Relaxed crystal structures

Zr5AgIn3 (P63/mcm), relaxed in r2SCAN:
{"group": "P6_3/mcm", "cell": {"a": 8.758, "c": 5.948}, "sites": [["Zr", "4d", "1/3", "2/3", 0], ["Zr", "6g", 0.2989, 0, 0.25], ["Ag", "2b", 0, 0, 0], ["In", "6g", 0.6356, 0, 0.25]]}

Zr5Sb3 (P63/mcm), relaxed in PBE:
{"group": "P6_3/mcm", "cell": {"a": 8.5, "c": 5.791}, "sites": [["Zr", "4d", "1/3", "2/3", 0], ["Zr", "6g", 0.2535, 0, 0.25], ["Sb", "6g", 0.6127, 0, 0.25]]}

Zr5Al3 (P63/mcm), relaxed in r2SCAN:
{"group": "P6_3/mcm", "cell": {"a": 8.309, "c": 5.58}, "sites": [["Zr", "4d", "1/3", "2/3", 0], ["Zr", "6g", 0.2397, 0, 0.25], ["Al", "6g", 0.6069, 0, 0.25]]}

Zr5Rh3 (P63/mcm), relaxed in r2SCAN:
{"group": "P6_3/mcm", "cell": {"a": 8.017, "c": 5.526}, "sites": [["Zr", "4d", "1/3", "2/3", 0], ["Zr", "6g", 0.2407, 0, 0.25], ["Rh", "6g", 0.604, 0, 0.25]]}

Zr5Al3O (P63/mcm), relaxed in r2SCAN:
{"group": "P6_3/mcm", "cell": {"a": 8.163, "c": 5.708}, "sites": [["Zr", "4d", "1/3", "2/3", 0], ["Zr", "6g", 0.2307, 0, 0.25], ["Al", "6g", 0.5967, 0, 0.25], ["O", "2b", 0, 0, 0]]}

Zr5Al3B (P63/mcm), no spin, relaxed in r2SCAN:
{"group": "P6_3/mcm", "cell": {"a": 8.4, "c": 5.574}, "sites": [["Zr", "4d", "1/3", "2/3", 0], ["Zr", "6g", 0.2365, 0, 0.25], ["Al", "6g", 0.6065, 0, 0.25], ["B", "2b", 0, 0, 0]]}

Zr5Zn3 (P63/mcm), relaxed in PBE:
{"group": "P6_3/mcm", "cell": {"a": 8.32, "c": 5.313}, "sites": [["Zr", "4d", "1/3", "2/3", 0], ["Zr", "6g", 0.238, 0, 0.25], ["Zn", "6g", 0.603, 0, 0.25]]}

Zr5Cu3 (P63/mcm), relaxed in r2SCAN:
{"group": "P6_3/mcm", "cell": {"a": 8.108, "c": 5.292}, "sites": [["Zr", "4d", "1/3", "2/3", 0], ["Zr", "6g", 0.2416, 0, 0.25], ["Cu", "6g", 0.5991, 0, 0.25]]}

Zr3Ti2Zn3 (P63/mcm), relaxed in r2SCAN:
{"group": "P6_3/mcm", "cell": {"a": 8.194, "c": 4.944}, "sites": [["Ti", "4d", "1/3", "2/3", 0], ["Zr", "6g", 0.2415, 0, 0.25], ["Zn", "6g", 0.5908, 0, 0.25]]}

Zr5Cd3 (P63/mcm), relaxed in PBE:
{"group": "P6_3/mcm", "cell": {"a": 8.754, "c": 5.391}, "sites": [["Zr", "4d", "1/3", "2/3", 0], ["Zr", "6g", 0.227, 0, 0.25], ["Cd", "6g", 0.5987, 0, 0.25]]}

Zr3Ti2Cu3 (P63/mcm), relaxed in r2SCAN:
{"group": "P6_3/mcm", "cell": {"a": 8.056, "c": 4.889}, "sites": [["Ti", "4d", "1/3", "2/3", 0], ["Zr", "6g", 0.2503, 0, 0.25], ["Cu", "6g", 0.5905, 0, 0.25]]}

Zr3Ti2Cu3H (P63/mcm), relaxed in r2SCAN:
{"group": "P6_3/mcm", "cell": {"a": 8.137, "c": 4.793}, "sites": [["Ti", "4d", "1/3", "2/3", 0], ["Zr", "6g", 0.2565, 0, 0.25], ["Cu", "6g", 0.5914, 0, 0.25], ["H", "2b", 0, 0, 0]]}

Zr3Nb2Rh3 (P63/mcm), relaxed in PBE:
{"group": "P6_3/mcm", "cell": {"a": 8.055, "c": 5.266}, "sites": [["Nb", "4d", "1/3", "2/3", 0], ["Zr", "6g", 0.247, 0, 0.25], ["Rh", "6g", 0.5969, 0, 0.25]]}

Zr3Ti2Al3 (P63/mcm), relaxed in r2SCAN:
{"group": "P6_3/mcm", "cell": {"a": 8.09, "c": 5.424}, "sites": [["Ti", "4d", "1/3", "2/3", 0], ["Zr", "6g", 0.2394, 0, 0.25], ["Al", "6g", 0.5949, 0, 0.25]]}

Zr3Ti2Rh3 (P63/mcm), relaxed in r2SCAN:
{"group": "P6_3/mcm", "cell": {"a": 7.886, "c": 5.282}, "sites": [["Ti", "4d", "1/3", "2/3", 0], ["Zr", "6g", 0.2483, 0, 0.25], ["Rh", "6g", 0.5951, 0, 0.25]]}

Zr3Nb2Zn3 (P63/mcm), relaxed in PBE:
{"group": "P6_3/mcm", "cell": {"a": 8.145, "c": 5.17}, "sites": [["Nb", "4d", "1/3", "2/3", 0], ["Zr", "6g", 0.2437, 0, 0.25], ["Zn", "6g", 0.598, 0, 0.25]]}

Hf2Zr3Cu3 (P63/mcm), relaxed in r2SCAN:
{"group": "P6_3/mcm", "cell": {"a": 8.021, "c": 5.351}, "sites": [["Hf", "4d", "1/3", "2/3", 0], ["Zr", "6g", 0.2435, 0, 0.25], ["Cu", "6g", 0.5968, 0, 0.25]]}
